Relaxed structures from a DFT study of the aqueous cleavage of the Si-C bond of SiF3-CH3 (a cluster model of a low-k organosilicate) by F⁻; 2 further explicit waters

They can include metastable forms and fragments. Learned potentials proposed many of the starting structures.

The reactants' complex (1 C, 4 F, 7 H, 2 O and 1 Si atoms, charge -1, singlet), relaxed in B3LYP-D4 in a continuum of water:
15
pbc="F F F"
F -2.319 -2.198 -0.444
Si -0.89 -1.535 -0.151
F 0.118 -2.774 -0.081
F -1.006 -0.977 1.341
C -0.451 -0.289 -1.396
F 1.396 1.801 1.333
O -1.043 2.481 1.059
O 2.294 -0.549 0.933
H -0.378 -0.767 -2.386
H 0.512 0.182 -1.151
H -1.231 0.487 -1.437
H -0.079 2.199 1.146
H 2.455 -0.616 -0.019
H -1.316 2.169 0.185
H 1.936 0.384 1.068

The products' complex (1 C, 4 F, 7 H, 2 O and 1 Si atoms, charge -1, singlet), relaxed in B3LYP-D4 in a continuum of water:
15
pbc="F F F"
F -0.694 -3.295 -1.3
Si -0.6 -1.753 -0.755
F -0.676 -2.327 0.842
F -2.027 -0.98 -0.53
C -0.312 1.523 1.577
F -0.553 -1.195 -2.344
O 1.579 1.428 -1.572
O 0.87 -1.019 -0.471
H 0.748 1.732 1.374
H -0.408 0.518 2.012
H -0.707 2.27 2.281
H -0.877 1.566 0.635
H 1.321 0.558 -1.191
H 1.147 2.076 -0.996
H 1.188 -1.103 0.44

An intermediate (1 C, 4 F, 7 H, 2 O and 1 Si atoms, charge -1, singlet), relaxed in B3LYP-D4 in a continuum of water:
15
pbc="F F F"
F 0.994 2.725 -0.426
Si -0.009 1.529 0.266
F -1.215 0.421 0.877
F -0.668 1.281 -1.237
C 1.385 0.461 0.88
F -0.702 2.688 1.208
O -0.596 -1.392 -2.378
O -1.184 -2.222 0.247
H 1.449 -0.437 0.243
H 2.359 0.97 0.85
H 1.19 0.113 1.906
H -0.606 -0.437 -2.192
H -0.779 -1.79 -1.497
H -1.193 -1.289 0.555
H -0.425 -2.623 0.698

An intermediate (1 C, 4 F, 7 H, 2 O and 1 Si atoms, charge -1, singlet), relaxed in B3LYP-D4 in a continuum of water:
15
pbc="F F F"
F -1.014 -2.371 0.667
Si -0.193 -1.177 -0.124
F 0.731 -2.392 -0.926
F -1.024 -0.024 0.877
C -0.914 -0.455 -1.683
F 1.837 1.379 1.87
O -0.557 2.682 0.94
O 1.252 -0.605 0.581
H -0.597 -0.983 -2.593
H -0.619 0.604 -1.771
H -2.015 -0.473 -1.63
H 0.339 2.575 1.304
H 2.049 -1.073 0.285
H -0.852 1.753 0.851
H 1.577 0.562 1.349

An intermediate (1 C, 4 F, 7 H, 2 O and 1 Si atoms, charge -1, singlet), relaxed in B3LYP-D4 in a continuum of water:
15
pbc="F F F"
F 1.17 -0.342 0.473
Si -0.444 -0.696 0.023
F -0.178 0.11 -1.457
F -2.126 -0.644 -0.282
C -0.119 -2.469 -0.553
F -0.797 -1.026 1.667
O 1.282 2.971 0.137
O -0.789 1.302 0.682
H 0.283 -3.088 0.265
H -1.034 -2.963 -0.92
H 0.619 -2.494 -1.373
H 2.005 2.483 -0.288
H -0.023 1.902 0.486
H 1.032 3.649 -0.51
H -0.882 1.304 1.648
